Relaxed surfaces of CoSn8 (P-62m)

Miller indices refer to the conventional cell with roughly a = 8.1 Å, c = 4.0 Å. A slab's termination, or an adsorbate's site, needn't be the most stable one. Unless it was free, the lattice is the bulk crystal's, which may come from another functional.

A (10-10) slab (2 Co and 16 Sn atoms), relaxed in RPBE:
18
Lattice="4.0612 0 0 0 8.256 0 0 0 26.3974" pbc="T T F"
Sn 0 5.491 7.19
Sn 2.031 8.202 7.513
Sn 2.031 3.215 7.936
Sn 2.031 5.968 9.628
Sn 0 1.294 9.653
Co 0 4.112 9.708
Sn 2.031 3.204 11.281
Sn 2.031 0.045 12.03
Sn 0 5.628 12.102
Sn 0 1.5 14.295
Sn 2.031 4.173 14.367
Sn 2.031 7.332 15.117
Sn 0 5.422 16.744
Co 0 8.24 16.69
Sn 2.031 1.84 16.769
Sn 2.031 7.343 18.461
Sn 2.031 4.074 18.885
Sn 0 1.363 19.208

A (10-10) slab with H added as an adsorbate (4 Co, 1 H and 32 Sn atoms), relaxed in RPBE with the first 24 atoms held:
37
Lattice="8.1223 0 0 0 8.256 0 0 0 26.3974" pbc="T T F"
Sn 0 5.491 5.94
Sn 4.061 5.491 5.94
Sn 2.031 8.202 6.263
Sn 6.092 8.202 6.263
Sn 2.031 3.215 6.686
Sn 6.092 3.215 6.686
Sn 0 1.294 8.403
Sn 4.061 1.294 8.403
Sn 2.031 5.968 8.378
Sn 6.092 5.968 8.378
Co 0 4.112 8.458
Co 4.061 4.112 8.458
Sn 2.031 3.204 10.031
Sn 6.092 3.204 10.031
Sn 2.031 0.045 10.78
Sn 6.092 0.045 10.78
Sn 0 5.628 10.852
Sn 4.061 5.628 10.852
Sn 0 1.5 13.045
Sn 4.061 1.5 13.045
Sn 2.031 4.173 13.117
Sn 6.092 4.173 13.117
Sn 2.031 7.332 13.867
Sn 6.092 7.332 13.867
Sn 0.001 5.35 15.336
Co 4.062 0.043 15.439
Sn 1.994 1.833 15.527
Sn 6.128 1.83 15.528
Sn 4.062 5.421 15.501
Co 0.001 8.139 15.555
H 8.096 7.212 16.766
Sn 2.229 7.428 17.326
Sn 5.881 7.431 17.338
Sn 1.825 4.12 17.602
Sn 6.298 4.118 17.598
Sn 0 1.36 18.021
Sn 4.056 1.697 17.956

A (10-10) slab with H added as an adsorbate (4 Co, 1 H and 32 Sn atoms), relaxed in RPBE with the first 24 atoms held:
37
Lattice="8.1223 0 0 0 8.256 0 0 0 26.3974" pbc="T T F"
Sn 0 5.491 5.94
Sn 4.061 5.491 5.94
Sn 2.031 8.202 6.263
Sn 6.092 8.202 6.263
Sn 2.031 3.215 6.686
Sn 6.092 3.215 6.686
Sn 0 1.294 8.403
Sn 4.061 1.294 8.403
Sn 2.031 5.968 8.378
Sn 6.092 5.968 8.378
Co 0 4.112 8.458
Co 4.061 4.112 8.458
Sn 2.031 3.204 10.031
Sn 6.092 3.204 10.031
Sn 2.031 0.045 10.78
Sn 6.092 0.045 10.78
Sn 0 5.628 10.852
Sn 4.061 5.628 10.852
Sn 0 1.5 13.045
Sn 4.061 1.5 13.045
Sn 2.031 4.173 13.117
Sn 6.092 4.173 13.117
Sn 2.031 7.332 13.867
Sn 6.092 7.332 13.867
Co 0.013 -0.001 15.501
Co 4.046 0 15.5
Sn 2.028 1.838 15.506
Sn 6.097 1.852 15.476
Sn 4.088 5.423 15.472
Sn 8.097 5.434 15.454
Sn 2.035 7.3 17.186
Sn 6.083 7.367 17.235
Sn 2.003 4.096 17.579
Sn 6.126 4.129 17.564
Sn 0.011 1.438 17.973
Sn 4.05 1.474 17.963
H 2.089 0.806 18.49

A (10-10) slab with OH added as an adsorbate (4 Co, 1 H, 1 O and 32 Sn atoms), relaxed in RPBE with the first 24 atoms held:
38
Lattice="8.1223 0 0 0 8.256 0 0 0 26.3974" pbc="T T F"
Sn 0 5.491 5.94
Sn 4.061 5.491 5.94
Sn 2.031 8.202 6.263
Sn 6.092 8.202 6.263
Sn 2.031 3.215 6.686
Sn 6.092 3.215 6.686
Sn 0 1.294 8.403
Sn 4.061 1.294 8.403
Sn 2.031 5.968 8.378
Sn 6.092 5.968 8.378
Co 0 4.112 8.458
Co 4.061 4.112 8.458
Sn 2.031 3.204 10.031
Sn 6.092 3.204 10.031
Sn 2.031 0.045 10.78
Sn 6.092 0.045 10.78
Sn 0 5.628 10.852
Sn 4.061 5.628 10.852
Sn 0 1.5 13.045
Sn 4.061 1.5 13.045
Sn 2.031 4.173 13.117
Sn 6.092 4.173 13.117
Sn 2.031 7.332 13.867
Sn 6.092 7.332 13.867
Co 0.003 0 15.442
Co 4.058 0 15.442
Sn 2.031 1.85 15.496
Sn 6.092 1.869 15.477
Sn 0.022 5.469 15.504
Sn 4.039 5.469 15.504
Sn 2.031 7.392 17.247
Sn 6.092 7.364 17.209
Sn 2.031 4.094 17.59
Sn 4.091 1.401 17.927
Sn 8.092 1.401 17.927
Sn 6.092 4.195 17.977
O 6.092 4.681 19.977
H 6.092 3.896 20.549

A (10-10) slab with OH added as an adsorbate (4 Co, 1 H, 1 O and 32 Sn atoms), relaxed in RPBE with the first 24 atoms held:
38
Lattice="8.1223 0 0 0 8.256 0 0 0 26.3974" pbc="T T F"
Sn 0 5.491 5.94
Sn 4.061 5.491 5.94
Sn 2.031 8.202 6.263
Sn 6.092 8.202 6.263
Sn 2.031 3.215 6.686
Sn 6.092 3.215 6.686
Sn 0 1.294 8.403
Sn 4.061 1.294 8.403
Sn 2.031 5.968 8.378
Sn 6.092 5.968 8.378
Co 0 4.112 8.458
Co 4.061 4.112 8.458
Sn 2.031 3.204 10.031
Sn 6.092 3.204 10.031
Sn 2.031 0.045 10.78
Sn 6.092 0.045 10.78
Sn 0 5.628 10.852
Sn 4.061 5.628 10.852
Sn 0 1.5 13.045
Sn 4.061 1.5 13.045
Sn 2.031 4.173 13.117
Sn 6.092 4.173 13.117
Sn 2.031 7.332 13.867
Sn 6.092 7.332 13.867
Co 0 0.011 15.432
Co 4.061 8.209 15.414
Sn 2.039 1.892 15.508
Sn 6.084 1.892 15.508
Sn 0 5.412 15.475
Sn 4.061 5.433 15.461
Sn 2.043 7.329 17.166
Sn 6.08 7.329 17.166
Sn 0 1.319 17.894
Sn 4.061 1.331 17.896
Sn 1.71 4.209 17.993
Sn 6.412 4.209 17.993
O 0 4.736 19.449
H 0 5.687 19.659

A (10-10) slab (4 Co and 32 Sn atoms), relaxed in RPBE with the first 24 atoms held:
36
Lattice="8.1223 0 0 0 8.256 0 0 0 26.3974" pbc="T T F"
Sn 0 5.491 5.94
Sn 4.061 5.491 5.94
Sn 2.031 8.202 6.263
Sn 6.092 8.202 6.263
Sn 2.031 3.215 6.686
Sn 6.092 3.215 6.686
Sn 0 1.294 8.403
Sn 4.061 1.294 8.403
Sn 2.031 5.968 8.378
Sn 6.092 5.968 8.378
Co 0 4.112 8.458
Co 4.061 4.112 8.458
Sn 2.031 3.204 10.031
Sn 6.092 3.204 10.031
Sn 2.031 0.045 10.78
Sn 6.092 0.045 10.78
Sn 0 5.628 10.852
Sn 4.061 5.628 10.852
Sn 0 1.5 13.045
Sn 4.061 1.5 13.045
Sn 2.031 4.173 13.117
Sn 6.092 4.173 13.117
Sn 2.031 7.332 13.867
Sn 6.092 7.332 13.867
Co 0 8.247 15.436
Co 4.061 8.25 15.438
Sn 2.028 1.839 15.511
Sn 6.094 1.839 15.511
Sn 0 5.447 15.491
Sn 4.061 5.442 15.502
Sn 2.033 7.358 17.219
Sn 6.089 7.358 17.219
Sn 2.009 4.065 17.613
Sn 6.114 4.065 17.613
Sn 0 1.368 17.961
Sn 4.061 1.387 17.952

A (10-10) slab with N added as an adsorbate (4 Co, 1 N and 32 Sn atoms), relaxed in RPBE with the first 24 atoms held:
37
Lattice="8.1223 0 0 0 8.256 0 0 0 26.3974" pbc="T T F"
Sn 0 5.491 5.94
Sn 4.061 5.491 5.94
Sn 2.031 8.202 6.263
Sn 6.092 8.202 6.263
Sn 2.031 3.215 6.686
Sn 6.092 3.215 6.686
Sn 0 1.294 8.403
Sn 4.061 1.294 8.403
Sn 2.031 5.968 8.378
Sn 6.092 5.968 8.378
Co 0 4.112 8.458
Co 4.061 4.112 8.458
Sn 2.031 3.204 10.031
Sn 6.092 3.204 10.031
Sn 2.031 0.045 10.78
Sn 6.092 0.045 10.78
Sn 0 5.628 10.852
Sn 4.061 5.628 10.852
Sn 0 1.5 13.045
Sn 4.061 1.5 13.045
Sn 2.031 4.173 13.117
Sn 6.092 4.173 13.117
Sn 2.031 7.332 13.867
Sn 6.092 7.332 13.867
Co 4.071 8.241 15.428
Co 8.113 8.241 15.428
Sn 2.031 1.837 15.481
Sn 6.092 1.906 15.55
Sn 4.211 5.373 15.578
Sn 7.973 5.373 15.578
N 6.092 5.333 16.856
Sn 2.031 7.3 17.147
Sn 6.092 7.515 17.225
Sn 2.031 4.098 17.545
Sn 0.111 1.304 17.996
Sn 3.95 1.304 17.996
Sn 6.092 3.741 18.339

A (10-10) slab with N added as an adsorbate (4 Co, 1 N and 32 Sn atoms), relaxed in RPBE with the first 24 atoms held:
37
Lattice="8.1223 0 0 0 8.256 0 0 0 26.3974" pbc="T T F"
Sn 0 5.491 5.94
Sn 4.061 5.491 5.94
Sn 2.031 8.202 6.263
Sn 6.092 8.202 6.263
Sn 2.031 3.215 6.686
Sn 6.092 3.215 6.686
Sn 0 1.294 8.403
Sn 4.061 1.294 8.403
Sn 2.031 5.968 8.378
Sn 6.092 5.968 8.378
Co 0 4.112 8.458
Co 4.061 4.112 8.458
Sn 2.031 3.204 10.031
Sn 6.092 3.204 10.031
Sn 2.031 0.045 10.78
Sn 6.092 0.045 10.78
Sn 0 5.628 10.852
Sn 4.061 5.628 10.852
Sn 0 1.5 13.045
Sn 4.061 1.5 13.045
Sn 2.031 4.173 13.117
Sn 6.092 4.173 13.117
Sn 2.031 7.332 13.867
Sn 6.092 7.332 13.867
Co 0 0.09 15.441
Sn 0 5.302 15.422
Co 4.061 8.19 15.425
Sn 2.142 1.878 15.52
Sn 5.98 1.877 15.519
Sn 4.061 5.412 15.502
Sn 1.999 7.356 17.122
Sn 6.123 7.356 17.121
N 0.001 4.027 17.277
Sn 0 1.62 17.823
Sn 2.084 4.255 17.927
Sn 6.039 4.255 17.925
Sn 4.061 1.212 18.015
